Relaxed point defects in AsP3In4 (I-42m)

Each is one defect in a periodic cell, named by the atoms that it adds and removes. Nearby atoms may have rearranged, and its site needn't be the most stable one. Unless it was free, the lattice is the bulk crystal's, which may come from another functional.

One interstitial H atom (As6HIn24P18, charge +1), loosely relaxed in r2SCAN:
49
Lattice="2.9783 -8.935 -5.9534 2.9783 8.935 -5.9534 8.935 -2.9783 5.9534" pbc="T T T"
P 5.956 -2.99 -8.923
P 8.977 -0.044 -8.891
P 5.729 3.163 -8.705
In 4.469 -4.502 -7.485
In 7.381 -1.473 -7.451
In 4.387 1.415 -7.359
P 6.019 -5.922 -6.01
As 2.985 -2.98 -5.952
P 11.893 -0.008 -5.959
As 8.93 -2.97 -5.95
P 5.949 -0.003 -5.943
In 4.868 -7.774 -4.81
In 7.437 -4.49 -4.415
In 13.363 -4.519 -4.405
In 4.497 -1.463 -4.428
In 10.441 -1.452 -4.43
In 7.424 1.453 -4.446
In 4.503 4.502 -4.439
H 3.561 -6.605 -3.529
P 8.951 -5.96 -2.983
P 5.962 -2.976 -2.973
P 11.9 -2.979 -2.976
P 2.979 0 -2.977
P 8.932 0.003 -2.971
P 5.989 2.998 -3.003
P 11.88 2.983 -2.982
P 8.955 5.945 -2.96
In 1.524 -1.552 -1.554
In 4.491 1.525 -1.572
In 10.38 -10.359 -1.525
In 7.497 -7.447 -1.517
In 10.391 -4.439 -1.507
In 7.484 -1.515 -1.506
In 10.375 1.525 -1.504
In 7.477 4.448 -1.5
In 4.485 -4.372 -1.438
As 5.968 -5.964 0.005
P 8.935 -2.982 -0.003
P 2.971 -2.948 0.024
As 5.952 0.001 -0.006
P 8.935 2.992 0.002
As 11.871 5.912 -0.044
As 11.859 0.019 0.053
In 10.319 -7.423 1.46
In 7.476 -4.424 1.508
In 4.485 -1.55 1.528
In 10.364 -1.535 1.535
In 7.478 1.526 1.491
P 8.915 0.004 2.971

One interstitial H atom (As6HIn24P18, charge -1), loosely relaxed in r2SCAN:
49
Lattice="2.9783 -8.935 -5.9534 2.9783 8.935 -5.9534 8.935 -2.9783 5.9534" pbc="T T T"
P 6.05 -3.04 -8.929
In 4.487 -4.505 -7.527
In 7.454 -1.482 -7.483
In 4.52 1.467 -7.474
P 5.94 -5.974 -5.968
As 3 -2.987 -5.968
As 8.963 -3.018 -5.978
P 5.969 -0.029 -5.981
As 2.989 2.982 -5.974
As 14.819 -3.106 -5.855
In 4.482 -7.463 -4.486
In 7.388 -4.505 -4.468
In 10.474 -1.468 -4.488
In 7.42 1.432 -4.46
In 4.552 4.491 -4.488
In 4.501 -1.469 -4.441
In 13.198 -4.722 -4.278
H 11.93 -5.999 -3.194
P 5.972 -8.949 -3.003
P 3.007 -5.968 -2.996
P 8.876 -5.931 -2.978
P 5.985 -2.957 -2.98
P 11.909 -2.929 -2.976
P 3.005 -0.012 -2.959
P 8.949 -0.034 -3.023
P 5.95 2.944 -3.017
In 10.42 -4.462 -1.564
In 10.425 1.493 -1.599
In 7.481 4.422 -1.598
In 10.434 -10.482 -1.476
In 7.479 -7.489 -1.532
In 4.465 -4.434 -1.542
In 1.505 -1.506 -1.489
In 7.482 -1.488 -1.475
In 4.474 1.499 -1.474
P 8.959 2.958 -0.162
P 8.961 -8.944 -0.035
As 5.962 -5.971 -0.009
P 3.028 -2.964 -0.026
P 8.963 -2.994 -0.023
As 6.074 0.101 0.075
In 10.425 -7.488 1.488
In 7.5 -4.44 1.488
In 10.427 -1.558 1.499
In 4.502 -1.474 1.462
In 7.695 1.699 1.684
P 8.975 -5.962 2.939
P 5.971 -2.978 2.938
P 8.967 -0.109 2.995

One interstitial H atom (As6HIn24P18, atomic moments summing to 0.5 μB), relaxed in r2SCAN:
49
Lattice="2.9783 -8.935 -5.9534 2.9783 8.935 -5.9534 8.935 -2.9783 5.9534" pbc="T T T"
P 5.956 -2.988 -8.929
P 9.002 -0.069 -8.913
P 5.591 3.288 -8.599
In 4.503 -4.527 -7.484
In 7.415 -1.474 -7.473
In 4.382 1.427 -7.355
P 6.051 -5.966 -6.056
As 2.987 -3.005 -5.965
As 8.937 -2.984 -5.95
P 5.961 -0.009 -5.962
P 11.905 -0.014 -5.956
P 5.951 6.012 -5.897
In 4.739 -7.582 -4.614
In 7.421 -4.522 -4.453
In 4.505 -1.476 -4.453
In 7.451 1.456 -4.478
In 13.393 -4.501 -4.447
In 10.453 -1.461 -4.434
In 4.504 4.501 -4.441
H 3.565 -6.471 -3.469
P 8.946 -5.974 -2.994
P 5.955 -3.001 -2.988
P 11.916 -2.989 -2.983
P 2.984 -0.025 -2.994
P 8.933 -0.008 -2.982
P 6.01 2.983 -3.03
P 11.857 2.996 -2.99
In 4.502 1.506 -1.597
In 10.399 -10.407 -1.492
In 7.497 -7.485 -1.534
In 10.4 -4.457 -1.524
In 1.52 -1.56 -1.547
In 7.482 -1.537 -1.522
In 10.382 1.515 -1.511
In 7.484 4.436 -1.512
In 4.439 -4.352 -1.428
As 5.974 -5.959 -0.039
P 8.943 -2.994 -0.013
As 0.023 -0.041 -0.036
As 5.963 -0.015 -0.02
P 8.939 2.98 0.001
As 11.84 0.006 0.075
In 10.298 -7.41 1.474
In 7.464 -4.427 1.498
In 4.492 -1.54 1.543
In 7.482 1.509 1.488
In 10.35 -1.541 1.554
P 5.988 -2.998 2.989
P 8.902 -0.007 2.991
